Relaxed structures: I4/mmm BaO2(001) on Pm-3m LaAlO3(100)

4 cells of BaO2(001) on 4 of LaAlO3(100), with [010] along [010]; the film is strained by −0.4% and −0.4% in the plane and +0.5% along its normal. The learned potential PET-MAD placed the film on the substrate, for up to three pairs of terminations. DFT then relaxed up to 6 Å on each side of the interface, with the rest of the substrate held and the rest of the film rigid, and the same atoms of each slab alone.

The interface (20 Al, 24 Ba, 20 La and 108 O atoms), relaxed in r2SCAN+rVV10:
172
Lattice="7.5497 0 0 0 7.5497 0 0 0 51.84" pbc="T T F"
O 5.663 3.775 6.561
O 1.887 1.883 7.867
La 3.934 3.773 7.855
La 7.397 3.777 7.853
O 1.878 5.673 7.867
O 5.656 1.515 8.015
O 5.662 6.032 8.017
La 3.807 -0.001 8.134
La 7.521 7.549 8.135
O 5.663 3.773 9.646
O 1.889 0 9.833
O 0 1.873 9.848
Al 1.887 1.929 9.798
Al 1.886 5.62 9.798
O 3.774 5.673 9.848
O 3.774 1.874 9.851
Al 5.662 1.863 9.877
O 1.887 3.775 9.932
O 0 5.674 9.852
Al 5.662 5.685 9.877
O 5.662 7.548 10.139
O 1.886 1.855 11.746
O 5.664 2.01 11.748
La 0.015 3.777 11.739
La 3.756 3.777 11.738
O 5.661 5.537 11.748
O 1.888 5.694 11.747
La 0.033 0.003 11.77
La 3.739 0.002 11.769
O 1.887 0 13.635
O 5.662 0 13.635
O 0 1.887 13.635
Al 1.887 1.887 13.635
O 3.775 1.887 13.635
Al 5.662 1.887 13.635
O 1.887 3.775 13.635
O 5.662 3.775 13.635
O 0 5.662 13.635
Al 1.887 5.662 13.635
O 3.775 5.662 13.635
Al 5.662 5.662 13.635
La 0 0 15.523
La 3.775 0 15.523
O 1.887 1.887 15.523
O 5.662 1.887 15.523
La 0 3.775 15.523
La 3.775 3.775 15.523
O 1.887 5.662 15.523
O 5.662 5.662 15.523
O 1.887 0 17.41
O 5.662 0 17.41
O 0 1.887 17.41
Al 1.887 1.887 17.41
O 3.775 1.887 17.41
Al 5.662 1.887 17.41
O 1.887 3.775 17.41
O 5.662 3.775 17.41
O 0 5.662 17.41
Al 1.887 5.662 17.41
O 3.775 5.662 17.41
Al 5.662 5.662 17.41
La 0 0 19.297
La 3.775 0 19.297
O 1.887 1.887 19.297
O 5.662 1.887 19.297
La 0 3.775 19.297
La 3.775 3.775 19.297
O 1.887 5.662 19.297
O 5.662 5.662 19.297
O 5.653 3.774 21.095
O 1.869 0.001 21.152
Al 1.892 1.876 21.17
O 3.777 1.858 21.162
Al 5.658 1.912 21.201
O 7.549 1.89 21.209
O 1.899 3.775 21.202
Al 5.659 5.638 21.2
Al 1.892 5.675 21.17
O 3.777 5.692 21.161
O 7.549 5.66 21.207
O 5.68 0 21.315
La 0.071 0.003 23.107
La 3.721 0 23.077
O 1.948 1.835 23.059
O 5.593 2.102 23.129
La 0.061 3.777 23.068
La 3.7 3.776 23.076
O 5.593 5.444 23.125
O 1.948 5.716 23.055
O 7.499 1.964 24.803
O 1.883 3.777 24.83
O 7.5 5.591 24.794
O 1.942 0.001 24.91
Al 5.665 1.733 24.933
Al 1.879 1.929 24.95
Al 1.882 5.634 24.944
Al 5.665 5.814 24.927
O 5.619 7.548 24.854
O 3.848 5.522 25.048
O 3.849 2.042 25.061
O 5.998 5.412 26.74
O 6.005 2.07 26.753
O 1.57 1.818 26.866
O 1.58 5.588 26.854
Ba 3.659 0.034 27.164
Ba 3.725 3.808 27.261
Ba 7.459 7.495 27.47
Ba 0.093 3.728 27.681
O 5.378 5.729 28.049
O 5.38 1.85 28.076
O 2.112 1.922 28.232
O 2.064 5.79 28.229
O 3.745 3.778 30.15
O 3.76 7.546 30.149
O 7.504 0.006 30.152
O 7.507 3.781 30.175
Ba 1.88 1.872 30.909
Ba 5.604 1.884 30.885
Ba 1.878 5.67 30.907
Ba 5.604 5.664 30.89
O 3.744 0.001 31.637
O 7.519 0.001 31.637
O 3.744 3.776 31.637
O 7.519 3.776 31.637
O 1.857 1.888 33.569
O 5.631 1.888 33.569
O 1.857 5.663 33.569
O 5.631 5.663 33.569
Ba 3.744 0.001 34.314
Ba 7.519 0.001 34.314
Ba 3.744 3.776 34.314
Ba 7.519 3.776 34.314
O 1.857 1.888 35.06
O 5.631 1.888 35.06
O 1.857 5.663 35.06
O 5.631 5.663 35.06
O 3.744 0.001 36.992
O 7.519 0.001 36.992
O 3.744 3.776 36.992
O 7.519 3.776 36.992
Ba 1.857 1.888 37.737
Ba 5.631 1.888 37.737
Ba 1.857 5.663 37.737
Ba 5.631 5.663 37.737
O 3.744 0.001 38.483
O 7.519 0.001 38.483
O 3.744 3.776 38.483
O 7.519 3.776 38.483
O 1.857 1.888 40.415
O 5.631 1.888 40.415
O 1.857 5.663 40.415
O 5.631 5.663 40.415
Ba 3.739 3.77 41.149
Ba 7.514 3.77 41.149
Ba 3.739 7.545 41.149
Ba 7.514 7.545 41.149
O 1.854 1.889 41.894
O 5.628 1.889 41.894
O 1.854 5.664 41.894
O 5.628 5.664 41.894
O 3.739 3.769 43.803
O 7.514 3.769 43.803
O 3.739 7.543 43.803
O 7.514 7.543 43.803
Ba 1.852 1.875 44.538
Ba 5.627 1.875 44.538
Ba 1.852 5.65 44.538
Ba 5.627 5.65 44.538
O 3.741 3.767 45.297
O 7.516 3.767 45.297
O 3.741 7.542 45.297
O 7.516 7.542 45.297

The strained slab of I4/mmm BaO2(001) alone (24 Ba and 48 O atoms), relaxed in r2SCAN+rVV10:
72
Lattice="7.5497 0 0 0 7.5497 0 0 0 32" pbc="T T F"
O 1.861 1.891 6.717
O 5.636 1.891 6.717
O 1.861 5.666 6.717
O 5.636 5.666 6.717
Ba 3.749 0.003 7.488
Ba 7.524 0.003 7.487
Ba 3.749 3.778 7.487
Ba 7.523 3.778 7.488
O 1.861 1.892 8.207
O 5.636 1.892 8.207
O 1.861 5.667 8.207
O 5.636 5.667 8.207
O 3.75 0.009 10.133
O 7.524 0.008 10.132
O 3.75 3.783 10.133
O 7.525 3.783 10.133
Ba 1.863 1.895 10.87
Ba 5.637 1.895 10.87
Ba 1.863 5.67 10.87
Ba 5.638 5.669 10.87
O 3.751 0.009 11.611
O 7.526 0.009 11.611
O 3.751 3.784 11.611
O 7.526 3.784 11.611
O 1.863 1.896 13.543
O 5.638 1.896 13.543
O 1.863 5.671 13.543
O 5.638 5.671 13.543
Ba 3.751 0.009 14.289
Ba 7.525 0.009 14.289
Ba 3.751 3.784 14.289
Ba 7.525 3.784 14.289
O 1.863 1.896 15.034
O 5.638 1.896 15.034
O 1.863 5.671 15.034
O 5.638 5.671 15.034
O 3.751 0.009 16.966
O 7.525 0.009 16.966
O 3.751 3.784 16.966
O 7.525 3.784 16.966
Ba 1.863 1.896 17.712
Ba 5.638 1.896 17.712
Ba 1.863 5.671 17.712
Ba 5.638 5.671 17.712
O 3.751 0.009 18.457
O 7.526 0.009 18.457
O 3.751 3.784 18.457
O 7.526 3.784 18.457
O 1.863 1.896 20.389
O 5.638 1.896 20.389
O 1.863 5.671 20.389
O 5.638 5.671 20.389
Ba 3.746 0.003 21.124
Ba 7.521 0.003 21.124
Ba 3.746 3.778 21.124
Ba 7.521 3.778 21.124
O 1.86 1.897 21.869
O 5.635 1.897 21.869
O 1.86 5.672 21.869
O 5.635 5.672 21.869
O 3.745 0.002 23.777
O 7.52 0.002 23.777
O 3.745 3.777 23.777
O 7.52 3.777 23.777
Ba 1.858 1.883 24.513
Ba 5.633 1.883 24.513
Ba 1.858 5.658 24.513
Ba 5.633 5.658 24.513
O 3.747 0 25.271
O 7.522 0 25.271
O 3.747 3.775 25.271
O 7.522 3.775 25.271

The interface (20 Al, 24 Ba, 20 La and 108 O atoms), relaxed in r2SCAN+rVV10:
172
Lattice="7.5497 0 0 0 7.5497 0 0 0 51.2" pbc="T T F"
Al 5.663 1.917 6.723
O 0.111 2.016 6.669
O 3.663 2.019 6.668
O 0.109 5.532 6.669
O 3.662 5.53 6.668
Al 5.663 5.633 6.723
O 5.662 7.549 6.68
Al 1.887 1.713 6.828
O 5.663 3.774 6.769
Al 1.886 5.838 6.829
O 1.888 0 6.958
La 3.849 0.001 8.549
La 7.475 0.002 8.549
La 3.841 3.777 8.543
La 7.483 3.776 8.544
O 5.661 1.831 8.565
O 1.887 2.134 8.572
O 1.887 5.41 8.571
O 5.661 5.715 8.565
O 1.886 7.548 10.338
O 5.661 3.774 10.423
Al 1.888 1.913 10.455
O 3.782 1.868 10.453
Al 5.662 1.879 10.474
O 7.543 1.874 10.453
Al 1.888 5.634 10.455
O 3.781 5.678 10.453
Al 5.662 5.668 10.473
O 7.543 5.672 10.453
O 5.666 7.549 10.483
O 1.892 3.774 10.589
La 0 0 12.336
La 3.775 0 12.336
O 1.887 1.887 12.336
O 5.662 1.887 12.336
La 0 3.775 12.336
La 3.775 3.775 12.336
O 1.887 5.662 12.336
O 5.662 5.662 12.336
O 1.887 0 14.223
O 5.662 0 14.223
O 0 1.887 14.223
Al 1.887 1.887 14.223
O 3.775 1.887 14.223
Al 5.662 1.887 14.223
O 1.887 3.775 14.223
O 5.662 3.775 14.223
O 0 5.662 14.223
Al 1.887 5.662 14.223
O 3.775 5.662 14.223
Al 5.662 5.662 14.223
La 0 0 16.111
La 3.775 0 16.111
O 1.887 1.887 16.111
O 5.662 1.887 16.111
La 0 3.775 16.111
La 3.775 3.775 16.111
O 1.887 5.662 16.111
O 5.662 5.662 16.111
O 1.887 0 17.998
O 5.662 0 17.998
O 0 1.887 17.998
Al 1.887 1.887 17.998
O 3.775 1.887 17.998
Al 5.662 1.887 17.998
O 1.887 3.775 17.998
O 5.662 3.775 17.998
O 0 5.662 17.998
Al 1.887 5.662 17.998
O 3.775 5.662 17.998
Al 5.662 5.662 17.998
La 3.793 0.001 19.869
La 7.532 0.002 19.871
O 5.662 1.862 19.897
O 1.887 1.99 19.893
La 3.776 3.776 19.891
La 7.549 3.776 19.892
O 1.889 5.559 19.893
O 5.66 5.688 19.897
O 1.898 0 21.533
O 5.673 3.776 21.736
O 5.652 0.001 21.803
Al 1.886 1.862 21.784
O 3.776 1.896 21.798
Al 5.661 1.915 21.824
O 7.547 1.875 21.795
Al 5.662 5.637 21.825
Al 1.887 5.688 21.784
O 3.776 5.654 21.8
O 7.548 5.676 21.794
O 1.876 3.775 21.941
La 0.013 0.001 23.546
La 3.756 0.002 23.544
O 1.889 1.522 23.675
La 0.045 3.777 23.7
La 3.709 3.775 23.699
O 1.887 6.027 23.678
O 5.664 1.903 23.796
O 5.668 5.651 23.795
O 1.881 3.772 24.981
O 3.785 0.009 25.966
O 7.534 0.009 25.966
O 4.213 3.791 26.083
O 7.102 3.789 26.087
Ba 1.883 1.926 26.668
Ba 1.884 5.629 26.658
Ba 5.657 1.829 26.829
Ba 5.659 5.742 26.835
O 0.059 0.009 27.436
O 3.708 0.008 27.435
O 0.022 3.783 27.478
O 3.747 3.782 27.476
O 1.884 1.901 29.428
O 5.659 1.878 29.439
O 1.884 5.676 29.428
O 5.659 5.699 29.439
Ba 0.013 0.012 30.177
Ba 3.754 0.011 30.178
Ba 3.772 3.787 30.162
Ba 7.546 3.786 30.162
O 1.884 1.901 30.913
O 5.659 1.901 30.913
O 1.884 5.676 30.913
O 5.659 5.676 30.913
O 3.772 0.014 32.845
O 7.546 0.014 32.845
O 3.772 3.788 32.845
O 7.546 3.788 32.845
Ba 1.884 1.901 33.591
Ba 5.659 1.901 33.591
Ba 1.884 5.676 33.591
Ba 5.659 5.676 33.591
O 3.772 0.014 34.336
O 7.546 0.014 34.336
O 3.772 3.788 34.336
O 7.546 3.788 34.336
O 1.884 1.901 36.268
O 5.659 1.901 36.268
O 1.884 5.676 36.268
O 5.659 5.676 36.268
Ba 3.772 0.014 37.014
Ba 7.546 0.014 37.014
Ba 3.772 3.788 37.014
Ba 7.546 3.788 37.014
O 1.884 1.901 37.76
O 5.659 1.901 37.76
O 1.884 5.676 37.76
O 5.659 5.676 37.76
O 3.772 0.014 39.691
O 7.546 0.014 39.691
O 3.772 3.788 39.691
O 7.546 3.788 39.691
Ba 1.88 1.895 40.426
Ba 5.654 1.895 40.426
Ba 1.88 5.67 40.426
Ba 5.654 5.67 40.426
O 3.769 0.015 41.171
O 7.543 0.015 41.171
O 3.769 3.789 41.171
O 7.543 3.789 41.171
O 1.879 1.894 43.079
O 5.654 1.894 43.079
O 1.879 5.669 43.079
O 5.654 5.669 43.079
Ba 3.767 0.001 43.815
Ba 7.542 0.001 43.815
Ba 3.767 3.775 43.815
Ba 7.542 3.775 43.815
O 1.881 1.892 44.573
O 5.656 1.892 44.573
O 1.881 5.667 44.573
O 5.656 5.667 44.573

The interface (20 Al, 24 Ba, 20 La and 108 O atoms), relaxed in r2SCAN+rVV10:
172
Lattice="7.5497 0 0 0 7.5497 0 0 0 53.76" pbc="T T F"
O 5.934 1.886 7.04
O 5.935 5.662 7.041
La 7.214 0.001 7.251
La 7.213 3.775 7.251
O 1.81 0 8.732
O 1.813 3.774 8.733
O 0.097 1.887 8.886
Al 5.506 1.888 8.884
O 0.097 5.66 8.886
Al 5.505 5.664 8.883
O 5.719 0 9.025
O 5.716 3.775 9.024
Al 1.943 1.887 9.07
O 3.734 1.888 9.125
Al 1.943 5.662 9.069
O 3.733 5.665 9.124
La 3.81 0.002 10.815
La 7.515 0.005 10.849
O 5.708 1.887 10.837
La 3.811 3.779 10.814
La 7.513 3.778 10.849
O 5.706 5.66 10.837
O 1.842 1.884 10.87
O 1.843 5.661 10.87
O 1.887 0 12.735
O 5.662 0 12.735
O 0 1.887 12.735
Al 1.887 1.887 12.735
O 3.775 1.887 12.735
Al 5.662 1.887 12.735
O 1.887 3.775 12.735
O 5.662 3.775 12.735
O 0 5.662 12.735
Al 1.887 5.662 12.735
O 3.775 5.662 12.735
Al 5.662 5.662 12.735
La 0 0 14.622
La 3.775 0 14.622
O 1.887 1.887 14.622
O 5.662 1.887 14.622
La 0 3.775 14.622
La 3.775 3.775 14.622
O 1.887 5.662 14.622
O 5.662 5.662 14.622
O 1.887 0 16.51
O 5.662 0 16.51
O 0 1.887 16.51
Al 1.887 1.887 16.51
O 3.775 1.887 16.51
Al 5.662 1.887 16.51
O 1.887 3.775 16.51
O 5.662 3.775 16.51
O 0 5.662 16.51
Al 1.887 5.662 16.51
O 3.775 5.662 16.51
Al 5.662 5.662 16.51
La 0 0 18.397
La 3.775 0 18.397
O 1.887 1.887 18.397
O 5.662 1.887 18.397
La 0 3.775 18.397
La 3.775 3.775 18.397
O 1.887 5.662 18.397
O 5.662 5.662 18.397
O 1.897 0 20.302
O 5.652 0 20.276
O 0.006 1.876 20.304
Al 1.884 1.887 20.291
O 3.767 1.899 20.262
Al 5.665 1.888 20.276
O 1.875 3.775 20.304
O 5.675 3.775 20.276
O 0.006 5.673 20.305
Al 1.884 5.663 20.291
O 3.767 5.651 20.261
Al 5.665 5.662 20.276
O 5.603 1.888 22.146
O 5.602 5.661 22.146
La 0.042 0.002 22.221
La 3.735 0.002 22.151
O 1.946 1.887 22.207
La 0.04 3.776 22.219
La 3.734 3.777 22.151
O 1.948 5.663 22.207
Al 5.719 1.888 23.936
O 7.504 1.89 23.922
Al 5.719 5.663 23.936
O 7.504 5.661 23.921
O 1.941 0.001 24.018
O 1.944 3.775 24.016
O 5.596 0.001 24.231
Al 1.727 1.888 24.182
O 3.88 1.886 24.176
O 5.593 3.775 24.233
Al 1.727 5.663 24.181
O 3.88 5.664 24.177
La 3.549 0.001 25.738
La 3.55 3.776 25.738
O 2.117 1.889 26.042
O 2.116 5.663 26.042
O 3.658 0.004 28.143
O 3.659 3.779 28.143
O 7.157 0.004 28.175
O 7.157 3.778 28.175
Ba 1.549 1.89 28.639
Ba 1.548 5.664 28.637
Ba 5.453 1.89 29.099
Ba 5.452 5.665 29.099
O 3.472 0.004 29.602
O 3.472 3.779 29.602
O 7.317 0.004 29.658
O 7.317 3.779 29.658
O 1.632 1.895 31.598
O 5.391 1.895 31.617
O 1.632 5.669 31.598
O 5.391 5.669 31.617
Ba 3.483 0.005 32.339
Ba 7.317 0.005 32.342
Ba 3.484 3.78 32.34
Ba 7.318 3.78 32.341
O 1.626 1.895 33.087
O 5.401 1.895 33.087
O 1.626 5.669 33.087
O 5.401 5.669 33.087
O 3.513 0.007 35.019
O 7.288 0.007 35.019
O 3.513 3.782 35.019
O 7.288 3.782 35.019
Ba 1.626 1.895 35.765
Ba 5.401 1.895 35.765
Ba 1.626 5.669 35.765
Ba 5.401 5.669 35.765
O 3.514 0.007 36.511
O 7.288 0.007 36.511
O 3.514 3.782 36.511
O 7.288 3.782 36.511
O 1.626 1.895 38.442
O 5.401 1.895 38.442
O 1.626 5.669 38.442
O 5.401 5.669 38.442
Ba 3.513 0.007 39.188
Ba 7.288 0.007 39.188
Ba 3.513 3.782 39.188
Ba 7.288 3.782 39.188
O 1.626 1.895 39.934
O 5.401 1.895 39.934
O 1.626 5.669 39.934
O 5.401 5.669 39.934
O 3.513 0.007 41.865
O 7.288 0.007 41.865
O 3.513 3.782 41.865
O 7.288 3.782 41.865
Ba 1.621 1.889 42.6
Ba 5.396 1.889 42.6
Ba 1.621 5.664 42.6
Ba 5.396 5.664 42.6
O 3.51 0.008 43.345
O 7.285 0.008 43.345
O 3.51 3.783 43.345
O 7.285 3.783 43.345
O 1.621 1.888 45.254
O 5.396 1.888 45.254
O 1.621 5.662 45.254
O 5.396 5.662 45.254
Ba 3.509 3.769 45.989
Ba 7.284 3.769 45.989
Ba 3.509 7.544 45.989
Ba 7.284 7.544 45.989
O 1.623 1.886 46.747
O 5.398 1.886 46.747
O 1.623 5.661 46.747
O 5.398 5.661 46.747
